Relaxed structures from a DFT study of NiCp2 adsorbed on α-cristobalite SiO2(101) with 2.4 OSiMe3 and 2.4 OH per nm²

They can include metastable forms and reference structures, such as a clean host or a free molecule. Learned potentials proposed many of the starting structures, and made any amorphous part.

A slab (C22H58NiO64Si36, net moment 2 μB), relaxed in r2SCAN+rVV10 with the first 40 atoms held:
181
Lattice="12.8567 0 0 -2.0524 12.6918 0 0 0 33" pbc="T T F"
H 7.08 2.814 5
H 3.353 5.987 5
H -0.375 9.16 5
H 8.755 12.333 5
H 1.73 0.184 5.474
H 10.859 3.357 5.474
H 7.132 6.53 5.474
H 3.405 9.703 5.474
O 5.86 1.102 6.332
O 2.133 4.275 6.332
O 11.262 7.448 6.332
O 7.535 10.621 6.332
Si 6.589 2.542 6.355
Si 2.862 5.715 6.355
Si -0.866 8.888 6.355
Si 8.264 12.061 6.355
Si 2.254 0.294 6.843
O 9.267 0.518 6.773
Si 11.383 3.467 6.843
O 5.539 3.691 6.773
Si 7.656 6.64 6.843
O 1.812 6.864 6.773
Si 3.929 9.813 6.843
O 10.941 10.037 6.773
O 0 2.816 6.898
O 9.129 5.989 6.898
O 5.402 9.162 6.898
O 1.675 12.335 6.898
Si 5.232 0.017 7.345
O 2.383 1.84 7.29
Si 1.505 3.19 7.345
O 11.512 5.013 7.29
Si 10.634 6.363 7.345
O 7.785 8.186 7.29
Si 6.907 9.536 7.345
O 4.058 11.358 7.29
O 7.806 2.577 7.414
O 4.078 5.75 7.414
O 0.351 8.923 7.414
O 9.48 12.096 7.414
Si 9.104 1.723 7.833
Si 5.377 4.891 7.849
Si 1.648 8.068 7.841
O 10.411 2.671 7.866
O 6.681 5.845 7.866
O 2.957 9.015 7.866
Si 10.778 11.235 7.853
O -0.774 12.19 7.865
O 5.278 0.637 8.834
O 1.534 3.804 8.847
O 10.681 6.998 8.829
O 6.925 10.147 8.851
O 8.875 1.123 9.305
O 5.188 4.297 9.338
O 1.423 7.486 9.326
O 10.585 10.641 9.343
O 9.579 5.081 10.212
O 2.11 11.419 10.246
Si 4.829 0.2 10.32
O 0.473 1.897 10.284
Si 1.112 3.379 10.349
Si 10.233 6.558 10.315
O 5.842 8.243 10.276
Si 6.491 9.722 10.35
O 11.089 0.573 10.644
Si 9.597 1.169 10.743
O 3.609 6.927 10.689
O 7.362 3.771 10.776
Si 5.851 4.334 10.813
Si 2.116 7.53 10.781
O -0.116 10.101 10.792
Si -1.623 10.677 10.827
O 3.722 1.238 10.866
O 0.009 4.401 10.943
O 9.126 7.588 10.876
O 5.391 10.743 10.956
O 6.099 0.254 11.311
Si 12.543 0.89 11.281
O 9.694 2.682 11.312
O 2.387 3.434 11.338
Si 8.874 4.072 11.266
O 11.503 6.597 11.307
Si 5.077 7.234 11.285
Si 1.383 10.43 11.308
O 5.899 5.848 11.394
O 2.204 9.037 11.372
O 7.755 9.761 11.351
O -1.553 12.193 11.397
O 8.717 0.264 11.734
Si 3.619 2.518 11.848
O 4.972 3.404 11.792
O 1.246 6.615 11.775
O 10.337 9.762 11.808
Si -0.105 5.732 11.858
Si 8.995 8.863 11.869
Si 5.306 12.091 11.854
O 12.439 1.501 12.779
O 8.953 4.674 12.769
O 5.016 7.837 12.793
O 1.421 11.06 12.802
H 12.062 2.379 12.89
H 4.602 8.697 12.918
H 1.083 11.952 12.933
H 8.456 5.473 12.969
O 3.373 1.978 13.343
O -0.32 5.336 13.4
O 8.75 8.338 13.362
O 5.131 11.753 13.415
H 7.568 2.199 13.523
H -0.067 8.413 13.616
H 11.076 8.097 13.893
H 5.927 1.773 14.011
H 6.673 6.13 14.003
H 6.404 9.881 14.103
H 9.876 0.729 14.219
H 3.676 4.971 14.207
C 6.971 1.76 14.327
C -0.789 8.012 14.334
H 0.856 3.498 14.44
H 5.124 4.059 14.626
Si 7.559 0.036 14.724
Si -0.318 6.271 14.786
H 2.098 6.757 14.786
Si 7.973 8.089 14.804
Si 3.143 2.629 14.861
C 4.083 4.237 14.907
C 7.305 6.353 14.868
C 9.405 0.114 14.989
H 0.827 1.84 15.039
H 8.066 5.576 14.974
C 6.579 9.3 15.008
H 7.837 11.83 14.973
C 1.319 2.809 15.148
H 7.08 2.41 15.199
H -0.755 8.66 15.213
H 5.644 8.797 15.261
H 10.356 5.357 15.503
C 1.389 6.365 15.52
H 6.658 6.281 15.747
H 6.808 10.003 15.809
H 3.474 0.417 15.918
H 4.077 4.685 15.904
H 1.764 5.408 15.878
C 11.359 5.401 15.933
H 3.566 11.828 15.947
H 9.619 0.578 15.957
C 3.805 1.438 16.124
H 11.693 4.371 16.082
H 9.591 9.387 16.146
H 4.893 1.436 16.176
H 1.123 3.175 16.16
H 10.017 7.674 16.184
C 9.183 8.373 16.19
C 4.613 12.012 16.19
H 1.379 7.061 16.364
H 4.399 7.015 16.462
H 5.046 11.066 16.513
H 6.47 4.013 16.642
H 11.297 5.877 16.914
H 6.698 0.009 17.038
H 3.423 1.708 17.113
H 8.662 8.266 17.146
C 4.49 7.11 17.534
H 8.397 5.615 17.622
C 6.67 4.198 17.686
H 6.201 8.524 17.783
C 7.683 5.051 18.203
C 5.439 7.905 18.231
H 2.874 5.765 18.284
C 3.68 6.45 18.497
H 5.103 2.987 18.716
C 5.945 3.66 18.783
Ni 5.739 5.82 18.772
C 7.581 5.04 19.621
C 5.214 7.739 19.624
C 4.126 6.84 19.789
C 6.508 4.181 19.978
H 8.199 5.601 20.304
H 5.779 8.203 20.417
H 3.722 6.499 20.729
H 6.165 3.979 20.981

A slab (C22H58NiO64Si36, net moment 2 μB), relaxed in r2SCAN+rVV10 with the first 40 atoms held:
181
Lattice="12.8567 0 0 -2.0524 12.6918 0 0 0 33" pbc="T T F"
H 7.08 2.814 5
H 3.353 5.987 5
H -0.375 9.16 5
H 8.755 12.333 5
H 1.73 0.184 5.474
H 10.859 3.357 5.474
H 7.132 6.53 5.474
H 3.405 9.703 5.474
O 5.86 1.102 6.332
O 2.133 4.275 6.332
O 11.262 7.448 6.332
O 7.535 10.621 6.332
Si 6.589 2.542 6.355
Si 2.862 5.715 6.355
Si -0.866 8.888 6.355
Si 8.264 12.061 6.355
Si 2.254 0.294 6.843
O 9.267 0.518 6.773
Si 11.383 3.467 6.843
O 5.539 3.691 6.773
Si 7.656 6.64 6.843
O 1.812 6.864 6.773
Si 3.929 9.813 6.843
O 10.941 10.037 6.773
O 0 2.816 6.898
O 9.129 5.989 6.898
O 5.402 9.162 6.898
O 1.675 12.335 6.898
Si 5.232 0.017 7.345
O 2.383 1.84 7.29
Si 1.505 3.19 7.345
O 11.512 5.013 7.29
Si 10.634 6.363 7.345
O 7.785 8.186 7.29
Si 6.907 9.536 7.345
O 4.058 11.358 7.29
O 7.806 2.577 7.414
O 4.078 5.75 7.414
O 0.351 8.923 7.414
O 9.48 12.096 7.414
Si 9.104 1.723 7.835
Si 5.377 4.892 7.846
Si 1.649 8.069 7.839
O 10.411 2.672 7.866
O 6.682 5.844 7.866
O 2.957 9.015 7.865
Si 10.778 11.235 7.853
O -0.774 12.19 7.865
O 5.277 0.634 8.837
O 10.673 6.992 8.833
O 6.94 10.15 8.845
O 1.515 3.802 8.852
O 8.886 1.125 9.312
O 5.179 4.295 9.332
O 1.433 7.483 9.322
O 10.586 10.64 9.343
O 9.627 5.053 10.242
O 5.902 8.2 10.25
O 2.12 11.393 10.221
Si 4.841 0.171 10.32
O 0.49 1.881 10.297
Si 10.259 6.541 10.325
Si 6.516 9.693 10.335
Si 1.126 3.364 10.361
O 11.098 0.577 10.664
O 7.379 3.765 10.716
O 3.645 6.938 10.661
Si 9.595 1.148 10.757
Si 5.866 4.316 10.794
Si 2.147 7.522 10.767
O -0.109 10.089 10.781
Si -1.616 10.666 10.825
O 3.734 1.193 10.899
O 9.148 7.554 10.912
O 5.39 10.686 10.935
O 0.03 4.364 11.012
O 6.114 0.203 11.306
Si 12.556 0.879 11.296
O 2.426 3.417 11.317
Si 8.87 4.055 11.271
O 11.551 6.594 11.286
Si 5.114 7.219 11.27
O 7.78 9.75 11.333
Si 1.391 10.416 11.294
O 9.668 2.653 11.358
O 5.911 5.82 11.397
O 2.209 9.023 11.373
O -1.546 12.178 11.404
O 8.727 0.202 11.72
Si 3.647 2.499 11.848
O 5.01 3.363 11.77
O 1.299 6.58 11.754
O 10.351 9.746 11.806
Si 5.316 12.027 11.842
Si -0.071 5.733 11.873
Si 9.007 8.851 11.876
O 12.47 1.485 12.799
O 8.883 4.666 12.775
O 5.056 7.834 12.77
O 1.431 11.061 12.782
H 12.074 2.353 12.916
H 8.456 5.516 12.92
H 4.694 8.717 12.894
H 1.075 11.947 12.907
O 3.406 2.006 13.359
O -0.291 5.437 13.44
O 8.732 8.346 13.368
H 0.03 8.523 13.355
O 5.147 11.647 13.394
H 7.628 2.087 13.47
H 5.955 1.657 13.835
H 11.218 8.242 13.846
H 3.932 4.997 14.085
H 9.916 0.34 14.212
C 6.971 1.661 14.234
C -0.604 8.19 14.181
H 0.981 3.668 14.408
H 2.338 6.856 14.408
H 6.384 9.869 14.391
H 5.305 4.02 14.603
H 7.017 6.047 14.631
Si -0.09 6.489 14.727
Si 5.469 12.64 14.709
C 4.27 4.28 14.837
Si 3.24 2.724 14.855
Si 8.164 8.208 14.917
H -0.474 8.916 14.988
H 0.901 2.045 15.093
H 7.004 2.329 15.096
C 1.427 3.001 15.148
H 8.705 5.757 15.089
H 5.718 8.425 15.146
C 7.298 12.654 15.066
C 1.692 6.588 15.248
C 6.561 9.117 15.159
C 7.844 6.405 15.254
H 7.687 11.668 15.323
H 2.061 5.659 15.679
H 9.747 9.916 15.744
H 4.257 4.789 15.804
H 9.542 0.627 15.913
H 10.673 5.796 15.874
H 3.448 11.846 15.884
H 3.431 0.559 16.038
H 1.796 7.373 16.003
H 1.254 3.426 16.14
C 11.736 5.807 16.119
H 10.341 8.306 16.142
C 9.442 8.918 16.073
H 6.572 9.624 16.126
C 4.503 11.952 16.14
H 4.946 1.462 16.155
C 3.861 1.556 16.158
H 9.1 3.673 16.179
H 12.033 4.78 16.346
H 7.535 6.277 16.296
H 4.875 10.968 16.425
H 6.535 3.957 16.94
H -0.992 6.401 17.028
H 4.581 12.61 17.009
H 3.564 1.923 17.145
C 8.646 3.234 17.054
H 9.022 9.016 17.078
C 7.288 3.377 17.453
H 10.339 2.125 17.995
C 9.297 2.408 18.009
H 9.504 6.759 17.972
C 7.102 2.637 18.652
C 9.276 6.255 18.898
C 8.344 2.039 18.996
Ni 8.574 4.205 18.977
H 6.184 2.561 19.214
H 7.109 6.704 19.198
H 11.218 5.29 19.426
C 8.012 6.223 19.544
C 10.183 5.478 19.667
H 8.536 1.43 19.866
C 8.136 5.424 20.713
C 9.479 4.965 20.789
H 7.347 5.192 21.411
H 9.888 4.323 21.555

A slab (C22H58NiO64Si36), relaxed in r2SCAN+rVV10 with the first 40 atoms held:
181
Lattice="12.8567 0 0 -2.0524 12.6918 0 0 0 33" pbc="T T F"
H 7.08 2.814 5
H 3.353 5.987 5
H -0.375 9.16 5
H 8.755 12.333 5
H 1.73 0.184 5.474
H 10.859 3.357 5.474
H 7.132 6.53 5.474
H 3.405 9.703 5.474
O 5.86 1.102 6.332
O 2.133 4.275 6.332
O 11.262 7.448 6.332
O 7.535 10.621 6.332
Si 6.589 2.542 6.355
Si 2.862 5.715 6.355
Si -0.866 8.888 6.355
Si 8.264 12.061 6.355
Si 2.254 0.294 6.843
O 9.267 0.518 6.773
Si 11.383 3.467 6.843
O 5.539 3.691 6.773
Si 7.656 6.64 6.843
O 1.812 6.864 6.773
Si 3.929 9.813 6.843
O 10.941 10.037 6.773
O 0 2.816 6.898
O 9.129 5.989 6.898
O 5.402 9.162 6.898
O 1.675 12.335 6.898
Si 5.232 0.017 7.345
O 2.383 1.84 7.29
Si 1.505 3.19 7.345
O 11.512 5.013 7.29
Si 10.634 6.363 7.345
O 7.785 8.186 7.29
Si 6.907 9.536 7.345
O 4.058 11.358 7.29
O 7.806 2.577 7.414
O 4.078 5.75 7.414
O 0.351 8.923 7.414
O 9.48 12.096 7.414
Si 9.104 1.725 7.83
Si 5.376 4.892 7.847
Si 1.646 8.067 7.841
O 10.412 2.67 7.865
O 6.681 5.845 7.866
O 2.957 9.012 7.866
Si 10.778 11.234 7.856
O -0.773 12.188 7.865
O 5.291 0.637 8.832
O 1.562 3.801 8.845
O 10.695 6.995 8.834
O 6.89 10.141 8.857
O 8.87 1.133 9.303
O 5.18 4.296 9.334
O 1.409 7.484 9.325
O 10.587 10.639 9.347
O 0.512 1.855 10.236
O 9.598 5.057 10.177
O 2.148 11.376 10.207
Si 4.847 0.166 10.307
Si 1.145 3.339 10.337
Si 10.258 6.529 10.317
O 5.859 8.223 10.309
Si 6.494 9.709 10.367
O 11.098 0.588 10.611
Si 9.603 1.171 10.734
O 7.366 3.775 10.747
O 3.606 6.919 10.657
Si 5.848 4.315 10.805
Si 2.108 7.506 10.776
O -0.106 10.111 10.787
Si -1.621 10.667 10.832
O 3.723 1.179 10.863
O 0.031 4.348 10.93
O 9.154 7.549 10.904
O 5.406 10.706 11.04
Si 8.875 4.074 11.243
O 6.111 0.225 11.302
Si 12.553 0.889 11.252
O 9.685 2.679 11.325
O 2.407 3.381 11.342
O 11.523 6.532 11.317
Si 5.061 7.212 11.291
O 7.797 9.755 11.315
Si 1.402 10.419 11.286
O 5.877 5.822 11.409
O 2.191 9.008 11.384
O -1.575 12.178 11.413
O 8.738 0.242 11.711
Si 3.643 2.462 11.845
O 4.994 3.348 11.768
O 1.259 6.571 11.771
O 10.362 9.729 11.813
Si -0.079 5.667 11.862
Si 9.009 8.844 11.87
Si 5.319 12.092 11.883
O 12.449 1.55 12.726
O 8.943 4.722 12.73
H 12.112 2.449 12.801
O 4.956 7.803 12.801
O 1.468 11.081 12.764
H 8.415 5.508 12.902
H 4.477 8.629 12.924
H 1.193 11.996 12.892
O 3.429 1.91 13.338
H 7.834 2.334 13.405
O -0.263 5.21 13.391
O 8.706 8.34 13.36
O 5.156 11.876 13.47
H -0.257 8.183 13.697
H 10.885 7.764 13.792
H 6.232 1.962 14.04
H 3.385 4.948 14.007
H 6.576 6.162 13.976
H 6.232 9.777 14.022
H 10.171 0.93 14.116
H 8.023 11.871 14.129
C 7.3 1.929 14.266
C -1.032 7.753 14.339
H 0.766 3.173 14.488
H 4.933 4.245 14.485
H 2.463 7.268 14.543
C 9.725 0.08 14.637
Si 7.856 0.191 14.652
Si 3.155 2.601 14.836
C 3.876 4.317 14.754
Si -0.536 6.037 14.821
C 7.196 6.386 14.847
Si 7.905 8.108 14.794
H 0.315 10.201 14.78
H 0.976 1.497 14.983
H 10.124 4.955 15.049
H 7.953 5.608 14.965
C 6.573 9.386 14.978
H 7.491 2.604 15.107
C 1.328 2.517 15.153
H -1.129 8.404 15.205
H 2.846 10.899 15.233
H 5.701 8.983 15.5
H 1.497 5.082 15.642
C 2.094 7.114 15.552
H 6.953 10.226 15.56
H 10.13 0.067 15.653
H 3.813 4.838 15.712
C 11.014 5.023 15.678
H 6.534 6.316 15.716
H 11.387 4.005 15.822
C 1.035 6.06 15.846
C 0.767 10.265 15.755
C 2.126 10.653 16
H 3.801 0.549 16.072
C 4.029 1.615 16.139
H 5.111 1.742 16.088
H 9.592 9.304 16.145
H 1.097 2.788 16.184
C 9.089 8.337 16.213
H 9.847 7.558 16.276
C 5.139 12.364 16.307
H 4.07 12.545 16.392
H 5.32 11.311 16.521
H 10.726 5.414 16.656
C 2.928 7.259 16.708
Ni 1.725 8.702 16.713
H 3.983 7.5 16.752
C 0.133 10.023 17.002
H 7.688 0.263 17.084
H 3.704 1.954 17.128
H 8.518 8.327 17.146
H -0.898 9.744 17.162
C 0.863 6.17 17.394
C 2.337 10.628 17.396
H -0.092 6.651 17.644
H 0.11 4.167 17.797
C 2.013 7.084 17.791
H 1.869 4.324 17.922
H 3.26 10.842 17.91
C 1.122 10.202 18.013
C 0.918 4.827 18.119
H 2.293 7.19 18.834
H 0.973 10.062 19.073
H 0.828 4.963 19.2

A slab (C22H58NiO64Si36, net moment 2 μB), relaxed in r2SCAN+rVV10 with the first 40 atoms held:
181
Lattice="12.8567 0 0 -2.0524 12.6918 0 0 0 33" pbc="T T F"
H 7.08 2.814 5
H 3.353 5.987 5
H -0.375 9.16 5
H 8.755 12.333 5
H 1.73 0.184 5.474
H 10.859 3.357 5.474
H 7.132 6.53 5.474
H 3.405 9.703 5.474
O 5.86 1.102 6.332
O 2.133 4.275 6.332
O 11.262 7.448 6.332
O 7.535 10.621 6.332
Si 6.589 2.542 6.355
Si 2.862 5.715 6.355
Si -0.866 8.888 6.355
Si 8.264 12.061 6.355
Si 2.254 0.294 6.843
O 9.267 0.518 6.773
Si 11.383 3.467 6.843
O 5.539 3.691 6.773
Si 7.656 6.64 6.843
O 1.812 6.864 6.773
Si 3.929 9.813 6.843
O 10.941 10.037 6.773
O 0 2.816 6.898
O 9.129 5.989 6.898
O 5.402 9.162 6.898
O 1.675 12.335 6.898
Si 5.232 0.017 7.345
O 2.383 1.84 7.29
Si 1.505 3.19 7.345
O 11.512 5.013 7.29
Si 10.634 6.363 7.345
O 7.785 8.186 7.29
Si 6.907 9.536 7.345
O 4.058 11.358 7.29
O 7.806 2.577 7.414
O 4.078 5.75 7.414
O 0.351 8.923 7.414
O 9.48 12.096 7.414
Si 9.104 1.724 7.832
Si 5.377 4.892 7.848
Si 1.648 8.068 7.841
O 10.411 2.671 7.866
O 6.681 5.845 7.866
O 2.957 9.015 7.866
Si 10.778 11.234 7.855
O -0.774 12.189 7.865
O 5.277 0.628 8.838
O 1.54 3.803 8.845
O 10.679 7.003 8.827
O 6.919 10.148 8.851
O 8.876 1.128 9.306
O 5.183 4.3 9.337
O 1.425 7.487 9.327
O 10.583 10.643 9.346
O 9.559 5.09 10.198
Si 4.817 0.205 10.324
O 0.468 1.895 10.277
Si 1.105 3.378 10.342
Si 10.218 6.564 10.309
O 5.817 8.257 10.276
Si 6.475 9.732 10.35
O 2.09 11.428 10.265
O 11.081 0.582 10.659
Si 9.59 1.181 10.748
O 3.598 6.925 10.715
O 7.352 3.77 10.777
Si 5.845 4.343 10.811
Si 2.105 7.53 10.789
O -0.131 10.098 10.812
Si -1.637 10.678 10.836
O 3.714 1.256 10.853
O -0.007 4.403 10.915
O 9.113 7.598 10.867
O 5.381 10.761 10.954
O 6.079 0.261 11.324
Si 12.54 0.897 11.284
O 9.689 2.697 11.313
O 2.369 3.44 11.346
Si 8.863 4.084 11.261
O 11.483 6.595 11.307
Si 5.072 7.241 11.293
Si 1.369 10.431 11.324
O 5.904 5.859 11.385
O 2.191 9.037 11.38
O 7.737 9.767 11.354
O -1.565 12.195 11.403
O 8.703 0.282 11.734
Si 3.611 2.53 11.844
O 4.957 3.423 11.791
Si -0.123 5.724 11.844
O 1.223 6.615 11.773
O 10.316 9.767 11.816
Si 8.975 8.865 11.869
Si 5.295 12.104 11.86
O 12.452 1.52 12.779
O 8.942 4.701 12.759
O 5.03 7.838 12.803
O 1.407 11.049 12.824
H 12.084 2.403 12.886
H 8.456 5.511 12.94
H 4.61 8.692 12.944
H 1.106 11.953 12.958
O 3.379 1.981 13.336
O -0.34 5.301 13.379
O 8.715 8.321 13.354
O 5.133 11.774 13.424
H 7.644 2.232 13.516
H -0.074 8.393 13.635
H 11.066 8.058 13.877
H 5.997 1.81 13.983
H 6.639 6.12 14.105
H 9.936 0.753 14.179
H 3.726 4.958 14.172
H 6.375 9.883 14.156
C 7.037 1.796 14.314
C -0.806 7.973 14.333
H 0.869 3.47 14.468
Si 7.613 0.066 14.715
H 5.156 4.056 14.672
H 2.091 6.7 14.716
Si -0.325 6.228 14.768
Si 7.97 8.094 14.819
H 7.872 11.806 14.823
C 9.469 0.101 14.921
Si 3.172 2.627 14.86
C 4.104 4.24 14.903
C 7.319 6.352 14.93
H 8.091 5.583 14.989
H 0.869 1.811 15.061
C 6.577 9.299 15.053
H 7.129 2.454 15.182
C 1.348 2.787 15.171
H -0.795 8.603 15.226
H 5.652 8.789 15.329
H 10.365 5.29 15.484
C 1.392 6.326 15.469
H 3.582 0.401 15.841
H 1.769 5.375 15.841
H 6.725 6.274 15.846
H 9.73 0.488 15.911
H 4.055 4.715 15.886
C 11.365 5.347 15.919
H 1.325 9.575 15.888
H 6.823 9.999 15.853
H 3.662 11.871 16.033
C 3.87 1.425 16.089
H 4.957 1.458 16.137
H 11.714 4.322 16.066
H 9.669 9.377 16.084
H 1.157 3.146 16.185
H 10.02 7.645 16.155
C 9.221 8.383 16.168
C 4.716 12.081 16.223
H 1.39 7.037 16.299
H 5.168 11.151 16.566
C 1.829 9.801 16.816
H 11.289 5.816 16.902
H 3.397 8.217 16.936
H 6.82 0.105 17.047
H 3.486 1.639 17.09
H 8.721 8.322 17.139
C 2.931 9.09 17.365
H 0.709 11.576 17.578
C 1.512 10.867 17.701
H 11.508 8.032 17.924
H 0.582 6.197 18.356
C 3.297 9.72 18.584
C -0.67 8.003 18.762
Ni 1.255 9 18.754
C 2.422 10.82 18.791
C 0.351 7.04 18.989
H 4.09 9.407 19.246
H 2.431 11.487 19.64
C -0.628 8.943 19.827
H -1.266 9.807 19.932
C 1.024 7.388 20.191
H 1.859 6.86 20.626
C 0.418 8.564 20.709
H 0.715 9.089 21.603

A slab (C12H48O64Si36), relaxed in r2SCAN+rVV10 with the first 40 atoms held:
160
Lattice="12.8567 0 0 -2.0524 12.6918 0 0 0 29" pbc="T T F"
H 7.08 2.814 5
H 3.353 5.987 5
H -0.375 9.16 5
H 8.755 12.333 5
H 1.73 0.184 5.474
H 10.859 3.357 5.474
H 7.132 6.53 5.474
H 3.405 9.703 5.474
O 5.86 1.102 6.332
O 2.133 4.275 6.332
O 11.262 7.448 6.332
O 7.535 10.621 6.332
Si 6.589 2.542 6.355
Si 2.862 5.715 6.355
Si -0.866 8.888 6.355
Si 8.264 12.061 6.355
Si 2.254 0.294 6.843
O 9.267 0.518 6.773
Si 11.383 3.467 6.843
O 5.539 3.691 6.773
Si 7.656 6.64 6.843
O 1.812 6.864 6.773
Si 3.929 9.813 6.843
O 10.941 10.037 6.773
O 0 2.816 6.898
O 9.129 5.989 6.898
O 5.402 9.162 6.898
O 1.675 12.335 6.898
Si 5.232 0.017 7.345
O 2.383 1.84 7.29
Si 1.505 3.19 7.345
O 11.512 5.013 7.29
Si 10.634 6.363 7.345
O 7.785 8.186 7.29
Si 6.907 9.536 7.345
O 4.058 11.358 7.29
O 7.806 2.577 7.414
O 4.078 5.75 7.414
O 0.351 8.923 7.414
O 9.48 12.096 7.414
Si 9.104 1.722 7.834
Si 5.377 4.892 7.847
Si 1.649 8.069 7.839
O 10.411 2.671 7.866
O 6.681 5.845 7.866
O 2.957 9.016 7.865
Si 10.778 11.235 7.854
O -0.774 12.19 7.865
O 5.28 0.635 8.836
O 10.677 7.001 8.828
O 6.935 10.151 8.847
O 1.521 3.802 8.85
O 8.882 1.123 9.31
O 5.181 4.295 9.333
O 1.431 7.485 9.324
O 10.587 10.64 9.345
O 9.604 5.072 10.216
O 2.115 11.41 10.237
Si 4.836 0.189 10.321
O 0.483 1.891 10.301
Si 10.247 6.554 10.316
O 5.871 8.229 10.261
Si 6.506 9.713 10.342
Si 1.12 3.374 10.359
O 11.093 0.576 10.656
O 7.373 3.765 10.734
O 3.632 6.934 10.676
Si 9.598 1.165 10.751
Si 5.863 4.325 10.799
Si 2.136 7.528 10.773
O -0.112 10.096 10.792
Si -1.621 10.67 10.829
O 3.73 1.221 10.882
O 9.137 7.572 10.893
O 5.398 10.727 10.942
O 0.021 4.383 10.985
O 6.106 0.234 11.313
Si 12.549 0.884 11.294
O 9.688 2.676 11.329
O 2.412 3.432 11.326
Si 8.873 4.069 11.259
O 11.529 6.6 11.289
Si 5.103 7.227 11.275
O 7.768 9.759 11.343
Si 1.388 10.425 11.303
O 5.915 5.836 11.386
O 2.211 9.033 11.37
O -1.552 12.184 11.403
O 8.722 0.249 11.736
Si 3.638 2.514 11.847
O 4.998 3.387 11.781
O 1.276 6.601 11.762
O 10.342 9.753 11.81
Si 5.314 12.068 11.849
Si -0.087 5.74 11.865
Si 8.998 8.856 11.875
O 12.449 1.486 12.797
O 8.912 4.678 12.76
O 5.05 7.832 12.78
O 1.43 11.061 12.795
H 12.071 2.363 12.912
H 8.456 5.509 12.926
H 4.667 8.705 12.908
H 1.079 11.948 12.925
O 3.395 1.999 13.35
O -0.308 5.41 13.423
O 8.729 8.334 13.363
H 0.013 8.496 13.436
O 5.142 11.7 13.404
H 7.675 2.146 13.621
H 11.178 8.214 13.845
H 5.989 1.745 13.949
H 3.862 4.978 14.139
C -0.661 8.145 14.223
H 9.904 0.355 14.262
H 6.403 9.885 14.323
C 7 1.7 14.357
H 0.933 3.625 14.404
H 6.847 6.06 14.384
H 2.255 6.825 14.539
H 5.246 4.018 14.659
Si -0.176 6.427 14.746
Si 5.464 12.644 14.748
Si 3.192 2.687 14.856
C 4.203 4.253 14.883
Si 8.087 8.135 14.878
H 0.854 1.986 15.052
C 1.375 2.943 15.132
H 8.437 5.635 15.058
C 7.615 6.348 15.111
H -0.563 8.845 15.057
C 6.552 9.156 15.119
C 7.292 12.656 15.115
H 7.039 2.332 15.248
H 5.666 8.52 15.155
C 1.582 6.52 15.345
H 7.692 11.672 15.359
H 10.544 5.639 15.716
H 1.946 5.581 15.755
H 3.424 11.8 15.839
H 4.171 4.745 15.858
H 9.669 9.707 15.939
H 3.353 0.502 16.002
H 9.543 0.624 15.965
C 11.583 5.676 16.046
H 4.883 1.376 16.123
C 3.801 1.489 16.138
H 1.19 3.346 16.132
H 7.155 6.243 16.098
H 1.649 7.278 16.131
H 10.246 8.053 16.134
C 9.355 8.677 16.128
H 6.619 9.699 16.062
C 4.471 11.898 16.132
H 11.901 4.65 16.245
H 4.837 10.902 16.381
H 11.623 6.229 16.986
H 4.513 12.509 17.036
H 3.516 1.843 17.133
H 8.915 8.643 17.128
